Relaxed structures from a DFT study of Mn on Ir's site at the 1/2⟨110⟩ edge dislocation in Ir (Fm-3m)

They can include metastable forms and reference structures, such as a clean host or a free molecule. Learned potentials proposed many of the starting structures, and made any amorphous part.

The defect in the dipole's cell (Ir743Mn, net moment 1.8 μB), relaxed in PBEsol with the first 502 atoms held:
744
Lattice="42.242 0 0 0.0701 26.5451 2.3458 0 0 9.383" pbc="T T T"
Ir 19.674 1.133 0.743
Ir 16.853 1.278 0.72
Ir 14.026 1.4 0.69
Ir 28.224 7.383 0.734
Ir 30.926 7.353 0.733
Ir 33.63 7.372 0.733
Ir 36.332 7.435 0.734
Ir 25.526 7.457 0.736
Ir 39.026 7.532 0.736
Ir 22.84 7.565 0.741
Ir 41.702 7.654 0.747
Ir 30.897 0.72 0.81
Ir 33.708 0.748 0.805
Ir 28.086 0.762 0.802
Ir 36.507 0.834 0.788
Ir 25.286 0.861 0.784
Ir 22.484 0.992 0.763
Ir 39.303 0.955 0.769
Ir 42.103 1.085 0.75
Ir 20.177 7.7 0.76
Ir 2.107 7.796 0.775
Ir 17.555 7.863 0.803
Ir 4.707 7.96 0.83
Ir 7.276 8.044 0.896
Ir 9.841 8.022 0.949
Ir 12.414 8.031 0.931
Ir 14.977 8.009 0.867
Ir 6.8 3.602 1.431
Ir 9.733 3.622 1.377
Ir 12.665 3.618 1.392
Ir 26.747 3.003 1.547
Ir 23.969 3.109 1.533
Ir 37.836 3.08 1.538
Ir 21.181 3.238 1.515
Ir 40.616 3.198 1.523
Ir 1.162 3.329 1.503
Ir 18.383 3.382 1.49
Ir 3.962 3.468 1.474
Ir 15.565 3.534 1.456
Ir 26.924 9.634 1.507
Ir 29.598 9.582 1.502
Ir 32.273 9.576 1.502
Ir 34.949 9.616 1.505
Ir 24.257 9.728 1.515
Ir 37.622 9.698 1.511
Ir 40.283 9.813 1.522
Ir 0.686 9.95 1.541
Ir 21.604 9.854 1.529
Ir 32.251 16.246 1.454
Ir 27.051 16.293 1.478
Ir 29.657 16.252 1.456
Ir 34.857 16.272 1.474
Ir 24.436 16.409 1.514
Ir 37.472 16.372 1.509
Ir 21.813 16.566 1.547
Ir 29.52 2.937 1.554
Ir 32.292 2.931 1.555
Ir 35.063 2.984 1.55
Ir 18.97 10.005 1.554
Ir 13.737 10.248 1.623
Ir 16.351 10.158 1.589
Ir 19.172 16.71 1.567
Ir 8.284 5.759 2.011
Ir 11.192 5.761 1.983
Ir 14.15 5.728 2.069
Ir 30.959 18.503 2.138
Ir 17.116 5.632 2.23
Ir 5.264 5.703 2.182
Ir 25.824 18.547 2.247
Ir 28.391 18.484 2.179
Ir 33.528 18.474 2.174
Ir 36.094 18.517 2.24
Ir 30.916 5.138 2.314
Ir 25.435 5.249 2.306
Ir 28.178 5.171 2.312
Ir 33.652 5.159 2.313
Ir 36.393 5.227 2.308
Ir 39.138 5.327 2.3
Ir 22.684 5.359 2.296
Ir 41.892 5.447 2.288
Ir 19.923 5.49 2.277
Ir 2.424 5.579 2.26
Ir 28.289 11.823 2.272
Ir 30.942 11.795 2.265
Ir 33.597 11.81 2.27
Ir 25.635 11.898 2.285
Ir 36.253 11.873 2.282
Ir 22.99 12.017 2.301
Ir 38.904 11.98 2.296
Ir 20.355 12.164 2.323
Ir 23.235 18.714 2.306
Ir 20.597 18.867 2.339
Ir 21.048 25.434 2.341
Ir 18.241 25.573 2.321
Ir 17.726 12.317 2.352
Ir 29.523 25.076 2.418
Ir 32.396 25.071 2.42
Ir 35.229 25.132 2.395
Ir 26.69 25.154 2.39
Ir 23.864 25.29 2.364
Ir 38.052 25.254 2.368
Ir 29.635 14.025 3.025
Ir 32.262 14.019 3.023
Ir 27.004 14.073 3.048
Ir 34.894 14.053 3.044
Ir 26.686 0.806 3.139
Ir 35.109 0.785 3.143
Ir 23.885 0.924 3.119
Ir 37.904 0.892 3.124
Ir 40.702 1.019 3.105
Ir 21.08 1.062 3.099
Ir 18.266 1.205 3.077
Ir 15.44 1.345 3.052
Ir 26.874 7.415 3.08
Ir 29.575 7.362 3.079
Ir 32.278 7.357 3.079
Ir 34.981 7.399 3.079
Ir 24.181 7.507 3.083
Ir 37.68 7.48 3.08
Ir 21.505 7.63 3.094
Ir 40.367 7.59 3.086
Ir 0.788 7.722 3.104
Ir 18.86 7.777 3.123
Ir 3.413 7.877 3.145
Ir 37.529 14.145 3.074
Ir 24.372 14.179 3.08
Ir 21.742 14.33 3.109
Ir 19.109 14.479 3.132
Ir 19.435 21.139 3.143
Ir 29.49 0.733 3.153
Ir 32.305 0.725 3.155
Ir 16.264 7.949 3.179
Ir 5.994 8.019 3.209
Ir 13.695 8.034 3.247
Ir 36.879 20.834 3.233
Ir 25.017 20.865 3.222
Ir 22.2 21.005 3.166
Ir 8.557 8.041 3.273
Ir 11.129 8.018 3.297
Ir 28.017 20.781 3.396
Ir 33.872 20.767 3.407
Ir 30.95 20.757 3.455
Ir 8.262 3.624 3.741
Ir 11.193 3.619 3.722
Ir 19.783 3.308 3.849
Ir 2.56 3.398 3.836
Ir 5.374 3.54 3.803
Ir 16.979 3.456 3.82
Ir 14.134 3.597 3.773
Ir 28.261 9.602 3.85
Ir 30.936 9.573 3.847
Ir 33.611 9.59 3.849
Ir 30.954 16.247 3.798
Ir 25.744 16.341 3.842
Ir 28.356 16.264 3.81
Ir 33.552 16.252 3.807
Ir 36.164 16.313 3.837
Ir 30.906 2.926 3.9
Ir 28.134 2.964 3.897
Ir 33.677 2.951 3.899
Ir 36.449 3.028 3.89
Ir 25.36 3.052 3.886
Ir 39.225 3.137 3.877
Ir 22.576 3.172 3.871
Ir 42.009 3.262 3.859
Ir 25.59 9.676 3.856
Ir 36.286 9.652 3.853
Ir 22.928 9.787 3.867
Ir 38.954 9.752 3.861
Ir 20.285 9.927 3.886
Ir 41.608 9.879 3.876
Ir 17.659 10.085 3.916
Ir 38.783 16.446 3.872
Ir 23.126 16.487 3.878
Ir 20.495 16.641 3.904
Ir 17.845 16.773 3.92
Ir 20.944 23.258 3.926
Ir 18.154 23.39 3.906
Ir 15.043 10.213 3.953
Ir 35.338 22.936 3.996
Ir 26.57 22.961 3.989
Ir 23.743 23.113 3.952
Ir 38.165 23.075 3.957
Ir 29.488 22.9 4.053
Ir 32.415 22.896 4.056
Ir 9.744 5.763 4.33
Ir 6.777 5.737 4.43
Ir 12.648 5.752 4.35
Ir 15.676 5.691 4.517
Ir 29.673 18.494 4.498
Ir 32.246 18.492 4.493
Ir 24.061 5.301 4.647
Ir 37.765 5.274 4.65
Ir 21.305 5.423 4.634
Ir 40.514 5.385 4.641
Ir 1.031 5.513 4.623
Ir 3.833 5.646 4.58
Ir 18.526 5.561 4.604
Ir 29.616 11.803 4.613
Ir 32.269 11.797 4.612
Ir 34.925 11.836 4.621
Ir 26.962 11.855 4.624
Ir 37.58 11.921 4.634
Ir 24.311 11.953 4.638
Ir 27.109 18.498 4.558
Ir 34.81 18.48 4.551
Ir 24.535 18.626 4.624
Ir 37.382 18.587 4.618
Ir 29.547 5.148 4.66
Ir 32.284 5.142 4.66
Ir 26.807 5.205 4.655
Ir 35.022 5.188 4.657
Ir 40.225 12.045 4.651
Ir 21.671 12.089 4.657
Ir 19.04 12.241 4.683
Ir 16.41 12.382 4.713
Ir 21.922 18.794 4.672
Ir 19.265 18.933 4.693
Ir 25.277 25.217 4.721
Ir 36.641 25.188 4.726
Ir 39.46 25.323 4.703
Ir 22.454 25.363 4.698
Ir 19.644 25.504 4.677
Ir 16.84 25.638 4.656
Ir 28.104 25.104 4.752
Ir 30.959 25.069 4.769
Ir 33.817 25.09 4.755
Ir 19.675 1.132 5.434
Ir 42.103 1.085 5.442
Ir 16.853 1.279 5.411
Ir 14.027 1.4 5.381
Ir 28.224 7.383 5.425
Ir 30.926 7.353 5.424
Ir 33.63 7.372 5.425
Ir 36.332 7.435 5.425
Ir 25.526 7.457 5.427
Ir 39.026 7.532 5.428
Ir 22.84 7.565 5.433
Ir 41.702 7.653 5.439
Ir 28.32 14.043 5.38
Ir 30.949 14.017 5.367
Ir 33.577 14.03 5.377
Ir 25.687 14.118 5.41
Ir 36.212 14.091 5.404
Ir 38.845 14.211 5.434
Ir 23.057 14.252 5.441
Ir 30.897 0.719 5.501
Ir 33.708 0.748 5.496
Ir 28.086 0.762 5.494
Ir 36.507 0.834 5.479
Ir 25.286 0.861 5.475
Ir 22.484 0.992 5.455
Ir 39.303 0.955 5.46
Ir 20.177 7.7 5.451
Ir 2.107 7.796 5.467
Ir 17.555 7.863 5.494
Ir 4.706 7.96 5.521
Ir 20.427 14.406 5.467
Ir 17.789 14.546 5.487
Ir 23.603 20.935 5.532
Ir 38.296 20.897 5.538
Ir 20.814 21.075 5.497
Ir 18.057 21.2 5.483
Ir 7.276 8.044 5.588
Ir 9.841 8.022 5.641
Ir 12.414 8.031 5.622
Ir 14.977 8.009 5.559
Ir 26.485 20.814 5.643
Ir 35.393 20.793 5.664
Ir 29.5 20.763 5.789
Ir 32.4 20.757 5.793
Ir 15.564 3.534 6.148
Ir 6.8 3.602 6.122
Ir 9.733 3.622 6.068
Ir 12.665 3.618 6.084
Ir 32.252 16.246 6.146
Ir 29.657 16.252 6.147
Ir 29.52 2.937 6.245
Ir 32.292 2.931 6.246
Ir 26.747 3.003 6.238
Ir 35.063 2.984 6.241
Ir 23.969 3.109 6.225
Ir 37.836 3.08 6.229
Ir 21.181 3.238 6.207
Ir 40.616 3.198 6.214
Ir 1.162 3.329 6.194
Ir 18.384 3.381 6.181
Ir 3.962 3.468 6.166
Ir 26.924 9.634 6.198
Ir 29.598 9.582 6.194
Ir 32.273 9.576 6.193
Ir 34.949 9.616 6.197
Ir 24.257 9.728 6.206
Ir 37.622 9.698 6.203
Ir 40.283 9.813 6.213
Ir 0.686 9.95 6.232
Ir 21.604 9.854 6.221
Ir 18.97 10.005 6.245
Ir 27.051 16.293 6.17
Ir 34.857 16.272 6.165
Ir 24.436 16.409 6.206
Ir 37.472 16.372 6.201
Ir 21.813 16.566 6.238
Ir 13.737 10.248 6.314
Ir 16.351 10.158 6.28
Ir 19.172 16.71 6.259
Ir 25.15 23.037 6.315
Ir 36.757 23.004 6.319
Ir 22.343 23.187 6.283
Ir 19.548 23.326 6.261
Ir 28.011 22.911 6.367
Ir 30.954 22.9 6.408
Ir 33.889 22.899 6.375
Ir 8.284 5.759 6.702
Ir 11.192 5.761 6.675
Ir 14.15 5.728 6.76
Ir 30.959 18.503 6.829
Ir 17.116 5.632 6.922
Ir 5.264 5.703 6.873
Ir 25.824 18.547 6.938
Ir 28.391 18.484 6.871
Ir 33.528 18.475 6.865
Ir 36.094 18.518 6.931
Ir 30.916 5.138 7.006
Ir 25.435 5.249 6.998
Ir 28.178 5.17 7.004
Ir 33.652 5.159 7.005
Ir 36.393 5.227 7
Ir 39.138 5.327 6.992
Ir 22.684 5.359 6.987
Ir 41.892 5.447 6.98
Ir 19.923 5.49 6.968
Ir 2.424 5.579 6.952
Ir 28.289 11.823 6.963
Ir 30.942 11.795 6.957
Ir 33.597 11.81 6.962
Ir 25.635 11.898 6.976
Ir 36.253 11.873 6.973
Ir 22.99 12.017 6.993
Ir 38.904 11.98 6.988
Ir 20.355 12.164 7.015
Ir 17.726 12.317 7.043
Ir 23.235 18.714 6.997
Ir 20.597 18.867 7.031
Ir 21.048 25.434 7.033
Ir 18.241 25.573 7.013
Ir 29.523 25.076 7.109
Ir 32.396 25.071 7.111
Ir 35.229 25.132 7.087
Ir 26.691 25.154 7.082
Ir 23.864 25.29 7.055
Ir 38.052 25.254 7.06
Ir 15.44 1.345 7.743
Ir 29.635 14.025 7.717
Ir 32.262 14.019 7.715
Ir 27.004 14.073 7.74
Ir 34.894 14.053 7.735
Ir 29.49 0.733 7.845
Ir 32.305 0.726 7.846
Ir 26.686 0.806 7.831
Ir 35.109 0.785 7.834
Ir 23.885 0.924 7.811
Ir 37.904 0.892 7.816
Ir 40.702 1.019 7.797
Ir 21.08 1.062 7.791
Ir 18.266 1.205 7.769
Ir 26.874 7.415 7.772
Ir 29.575 7.362 7.77
Ir 32.278 7.357 7.77
Ir 34.981 7.399 7.771
Ir 24.181 7.507 7.775
Ir 37.68 7.48 7.772
Ir 21.505 7.63 7.786
Ir 40.367 7.59 7.777
Ir 0.788 7.722 7.796
Ir 18.86 7.777 7.815
Ir 3.413 7.877 7.837
Ir 37.529 14.145 7.766
Ir 24.372 14.179 7.771
Ir 21.742 14.33 7.801
Ir 19.109 14.479 7.824
Ir 19.435 21.139 7.835
Ir 16.264 7.949 7.87
Ir 5.994 8.019 7.9
Ir 13.695 8.034 7.938
Ir 36.879 20.834 7.925
Ir 25.017 20.865 7.913
Ir 22.2 21.005 7.857
Ir 8.558 8.041 7.964
Ir 11.129 8.018 7.988
Ir 28.017 20.781 8.088
Ir 30.95 20.757 8.147
Ir 33.872 20.767 8.099
Ir 8.262 3.625 8.433
Ir 11.194 3.619 8.413
Ir 19.783 3.308 8.541
Ir 2.56 3.398 8.527
Ir 5.374 3.54 8.494
Ir 16.979 3.456 8.511
Ir 14.134 3.597 8.465
Ir 28.261 9.602 8.542
Ir 30.935 9.573 8.539
Ir 33.611 9.59 8.54
Ir 25.59 9.676 8.547
Ir 36.286 9.652 8.545
Ir 30.954 16.247 8.49
Ir 25.744 16.341 8.533
Ir 28.356 16.264 8.501
Ir 33.552 16.252 8.499
Ir 36.164 16.312 8.528
Ir 30.906 2.926 8.592
Ir 28.134 2.964 8.589
Ir 33.677 2.951 8.591
Ir 36.449 3.028 8.582
Ir 25.359 3.052 8.578
Ir 39.225 3.137 8.568
Ir 22.576 3.172 8.562
Ir 42.009 3.262 8.551
Ir 22.928 9.787 8.558
Ir 38.954 9.752 8.553
Ir 20.285 9.927 8.577
Ir 41.608 9.879 8.567
Ir 17.659 10.085 8.608
Ir 15.043 10.213 8.644
Ir 38.783 16.446 8.564
Ir 23.126 16.487 8.569
Ir 20.495 16.641 8.596
Ir 17.845 16.773 8.612
Ir 23.743 23.113 8.644
Ir 38.165 23.075 8.649
Ir 20.944 23.258 8.617
Ir 18.154 23.39 8.598
Ir 29.487 22.9 8.744
Ir 32.415 22.896 8.747
Ir 35.338 22.936 8.687
Ir 26.57 22.961 8.68
Ir 9.744 5.764 9.022
Ir 12.648 5.752 9.041
Ir 6.776 5.737 9.122
Ir 15.676 5.691 9.209
Ir 27.109 18.498 9.25
Ir 29.673 18.494 9.189
Ir 32.246 18.492 9.185
Ir 34.81 18.48 9.243
Ir 26.807 5.205 9.347
Ir 35.022 5.188 9.348
Ir 24.061 5.301 9.339
Ir 37.765 5.274 9.342
Ir 21.305 5.423 9.326
Ir 40.515 5.385 9.332
Ir 1.031 5.513 9.315
Ir 3.833 5.646 9.271
Ir 18.526 5.561 9.295
Ir 29.616 11.803 9.304
Ir 32.269 11.797 9.303
Ir 34.925 11.836 9.313
Ir 26.962 11.855 9.315
Ir 37.58 11.921 9.326
Ir 24.311 11.953 9.33
Ir 40.225 12.045 9.342
Ir 21.671 12.089 9.349
Ir 24.535 18.626 9.316
Ir 37.382 18.586 9.31
Ir 16.84 25.638 9.348
Ir 29.547 5.148 9.351
Ir 32.284 5.142 9.352
Ir 19.04 12.241 9.374
Ir 16.41 12.382 9.404
Ir 21.922 18.794 9.363
Ir 19.265 18.933 9.385
Ir 28.104 25.105 9.444
Ir 33.817 25.09 9.447
Ir 25.277 25.217 9.413
Ir 36.641 25.188 9.417
Ir 39.46 25.323 9.395
Ir 22.454 25.363 9.389
Ir 19.644 25.504 9.369
Ir 30.959 25.069 9.461
Ir 28.32 14.043 10.071
Ir 30.949 14.017 10.059
Ir 33.577 14.03 10.068
Ir 25.687 14.118 10.101
Ir 36.212 14.091 10.096
Ir 38.845 14.211 10.126
Ir 23.057 14.252 10.132
Ir 20.427 14.406 10.159
Ir 17.789 14.546 10.179
Ir 23.603 20.935 10.224
Ir 38.296 20.897 10.23
Ir 20.814 21.075 10.189
Ir 18.057 21.2 10.175
Ir 26.485 20.814 10.335
Ir 35.392 20.793 10.356
Ir 29.5 20.763 10.481
Ir 32.401 20.757 10.484
Ir 25.15 23.037 11.006
Ir 36.757 23.004 11.011
Ir 22.343 23.187 10.975
Ir 19.548 23.326 10.952
Ir 28.011 22.911 11.059
Ir 30.954 22.9 11.099
Ir 33.889 22.899 11.067
Ir 2.669 1.219 0.73
Ir 5.49 1.352 0.707
Ir 8.314 1.439 0.678
Ir 11.18 1.448 0.668
Ir 40.097 16.522 1.542
Ir 3.314 10.101 1.57
Ir 5.931 10.224 1.606
Ir 8.54 10.271 1.632
Ir 11.136 10.272 1.638
Ir 0.494 16.664 1.564
Ir 3.154 16.789 1.576
Ir 16.513 16.828 1.579
Ir 5.83 16.901 1.591
Ir 11.165 16.948 1.588
Ir 13.842 16.909 1.585
Ir 8.481 16.959 1.595
Ir 41.545 12.115 2.315
Ir 1.937 12.261 2.339
Ir 38.682 18.671 2.3
Ir 41.318 18.822 2.337
Ir 40.864 25.39 2.347
Ir 1.425 25.522 2.328
Ir 4.222 25.648 2.309
Ir 7.017 25.746 2.291
Ir 15.44 25.696 2.3
Ir 9.822 25.798 2.281
Ir 12.637 25.778 2.284
Ir 4.57 12.395 2.368
Ir 15.094 12.433 2.383
Ir 7.204 12.48 2.398
Ir 9.834 12.503 2.415
Ir 12.461 12.491 2.409
Ir 1.741 18.95 2.353
Ir 17.923 18.994 2.352
Ir 4.455 19.057 2.357
Mn 7.128 19.13 2.358
Ir 15.229 19.092 2.356
Ir 9.804 19.166 2.358
Ir 12.532 19.152 2.358
Ir 6.901 1.403 3.038
Ir 9.742 1.449 3.015
Ir 12.608 1.435 3.022
Ir 1.266 1.151 3.086
Ir 4.078 1.288 3.065
Ir 40.162 14.284 3.102
Ir 0.555 14.43 3.125
Ir 3.199 14.564 3.142
Ir 16.465 14.605 3.149
Ir 0.228 21.095 3.146
Ir 2.985 21.209 3.136
Ir 5.741 21.285 3.119
Ir 8.449 21.348 3.117
Ir 13.936 21.339 3.126
Ir 16.681 21.254 3.132
Ir 11.194 21.377 3.123
Ir 5.85 14.665 3.156
Ir 8.503 14.72 3.167
Ir 11.156 14.727 3.17
Ir 13.812 14.688 3.163
Ir 39.702 20.964 3.17
Ir 2.002 10.024 3.9
Ir 4.623 10.17 3.933
Ir 41.414 16.595 3.9
Ir 1.822 16.731 3.916
Ir 4.488 16.843 3.924
Ir 7.156 16.934 3.919
Ir 12.503 16.935 3.932
Ir 15.178 16.873 3.929
Ir 9.826 16.95 3.932
Ir 40.963 23.214 3.93
Ir 1.508 23.341 3.911
Ir 4.287 23.458 3.896
Ir 7.058 23.544 3.883
Ir 15.374 23.501 3.892
Ir 9.83 23.593 3.882
Ir 12.601 23.574 3.883
Ir 7.238 10.257 3.966
Ir 9.84 10.274 3.983
Ir 12.435 10.265 3.978
Ir 5.62 25.702 4.646
Ir 14.04 25.744 4.637
Ir 8.417 25.78 4.63
Ir 11.228 25.794 4.626
Ir 0.62 12.188 4.672
Ir 3.253 12.333 4.698
Ir 5.886 12.443 4.729
Ir 13.777 12.469 4.744
Ir 39.992 18.75 4.668
Ir 0.403 18.889 4.694
Ir 3.088 19.008 4.702
Ir 16.581 19.047 4.701
Ir 5.79 19.098 4.681
Ir 13.884 19.127 4.704
Ir 8.466 19.154 4.681
Ir 11.176 19.166 4.704
Ir 42.266 25.456 4.683
Ir 2.827 25.583 4.663
Ir 8.521 12.495 4.754
Ir 11.147 12.502 4.76
Ir 2.669 1.219 5.422
Ir 5.489 1.352 5.398
Ir 8.315 1.439 5.369
Ir 11.18 1.449 5.361
Ir 41.479 14.358 5.46
Ir 1.875 14.499 5.48
Ir 4.523 14.62 5.495
Ir 7.177 14.693 5.511
Ir 9.83 14.728 5.516
Ir 12.485 14.712 5.513
Ir 15.139 14.652 5.502
Ir 41.09 21.03 5.501
Ir 1.608 21.154 5.485
Ir 4.355 21.261 5.473
Ir 7.094 21.337 5.468
Ir 15.309 21.301 5.474
Ir 9.829 21.379 5.465
Ir 12.564 21.365 5.468
Ir 40.096 16.521 6.233
Ir 2.898 23.401 6.25
Ir 16.763 23.45 6.244
Ir 5.673 23.505 6.233
Ir 13.987 23.543 6.232
Ir 8.444 23.574 6.225
Ir 11.214 23.591 6.229
Ir 3.313 10.1 6.261
Ir 5.931 10.223 6.297
Ir 8.541 10.271 6.323
Ir 11.136 10.272 6.329
Ir 0.493 16.665 6.255
Ir 3.151 16.789 6.267
Ir 16.513 16.827 6.271
Ir 5.821 16.885 6.276
Ir 8.491 16.94 6.28
Ir 11.167 16.947 6.279
Ir 13.843 16.909 6.277
Ir 39.566 23.145 6.288
Ir 0.116 23.279 6.266
Ir 41.545 12.115 7.006
Ir 1.937 12.262 7.03
Ir 38.68 18.672 6.992
Ir 41.312 18.822 7.029
Ir 1.739 18.951 7.044
Ir 17.925 18.994 7.044
Ir 4.428 19.056 7.048
Ir 7.128 19.131 7.049
Ir 15.234 19.092 7.047
Ir 9.832 19.166 7.049
Ir 12.534 19.152 7.049
Ir 40.864 25.39 7.038
Ir 1.425 25.522 7.02
Ir 4.222 25.647 7.001
Ir 7.017 25.745 6.985
Ir 15.44 25.696 6.992
Ir 9.823 25.797 6.973
Ir 12.637 25.778 6.976
Ir 4.569 12.396 7.059
Ir 15.094 12.433 7.075
Ir 7.204 12.48 7.087
Ir 9.834 12.504 7.106
Ir 12.461 12.491 7.1
Ir 6.901 1.404 7.729
Ir 12.61 1.436 7.714
Ir 9.741 1.451 7.707
Ir 1.264 1.152 7.778
Ir 4.078 1.289 7.757
Ir 40.161 14.284 7.793
Ir 0.555 14.431 7.816
Ir 3.197 14.562 7.834
Ir 16.465 14.605 7.84
Ir 0.228 21.094 7.838
Ir 2.983 21.21 7.829
Ir 5.727 21.303 7.819
Ir 13.936 21.339 7.817
Ir 16.682 21.254 7.824
Ir 8.46 21.364 7.815
Ir 11.196 21.379 7.815
Ir 5.849 14.664 7.851
Ir 8.505 14.719 7.862
Ir 11.158 14.725 7.862
Ir 13.812 14.688 7.854
Ir 39.701 20.964 7.862
Ir 2.002 10.026 8.591
Ir 4.623 10.171 8.625
Ir 41.414 16.595 8.591
Ir 1.822 16.73 8.61
Ir 4.485 16.84 8.621
Ir 7.156 16.92 8.627
Ir 9.829 16.948 8.629
Ir 12.504 16.934 8.626
Ir 15.179 16.873 8.62
Ir 40.963 23.214 8.622
Ir 1.508 23.342 8.603
Ir 4.289 23.456 8.589
Ir 7.059 23.549 8.575
Ir 15.374 23.501 8.583
Ir 9.827 23.59 8.575
Ir 12.6 23.574 8.575
Ir 7.238 10.258 8.657
Ir 9.84 10.275 8.675
Ir 12.434 10.266 8.67
Ir 5.619 25.703 9.338
Ir 14.04 25.744 9.328
Ir 8.419 25.781 9.322
Ir 11.23 25.797 9.319
Ir 0.62 12.188 9.363
Ir 3.254 12.336 9.391
Ir 5.887 12.444 9.42
Ir 8.519 12.495 9.445
Ir 13.777 12.469 9.436
Ir 39.992 18.75 9.359
Ir 0.403 18.889 9.383
Ir 3.088 19.005 9.392
Ir 16.581 19.047 9.392
Ir 5.791 19.098 9.418
Ir 13.884 19.127 9.393
Ir 8.467 19.153 9.417
Ir 11.176 19.164 9.394
Ir 42.266 25.457 9.375
Ir 2.824 25.586 9.357
Ir 11.146 12.505 9.453
Ir 41.478 14.358 10.151
Ir 1.874 14.498 10.172
Ir 4.521 14.615 10.187
Ir 7.177 14.699 10.203
Ir 9.832 14.725 10.208
Ir 12.485 14.713 10.205
Ir 15.139 14.652 10.193
Ir 41.09 21.03 10.192
Ir 1.608 21.153 10.179
Ir 4.359 21.258 10.172
Ir 7.094 21.324 10.175
Ir 15.308 21.301 10.165
Ir 9.825 21.376 10.163
Ir 12.564 21.364 10.162
Ir 2.901 23.4 10.941
Ir 16.763 23.449 10.936
Ir 5.676 23.504 10.929
Ir 13.987 23.543 10.924
Ir 8.441 23.574 10.921
Ir 11.211 23.589 10.921
Ir 39.566 23.145 10.979
Ir 0.116 23.279 10.957
